Relaxed crystal structures

Ti4CN3 (R-3m), relaxed in PBEsol:
{"group": "R-3m", "cell": {"a": 2.988, "c": 29.294}, "sites": [["Ti", "6c", 0, 0, 0.1256], ["Ti", "6c", 0, 0, 0.375], ["C", "3a", 0, 0, 0], ["N", "3b", 0, 0, 0.5], ["N", "6c", 0, 0, 0.2489]]}
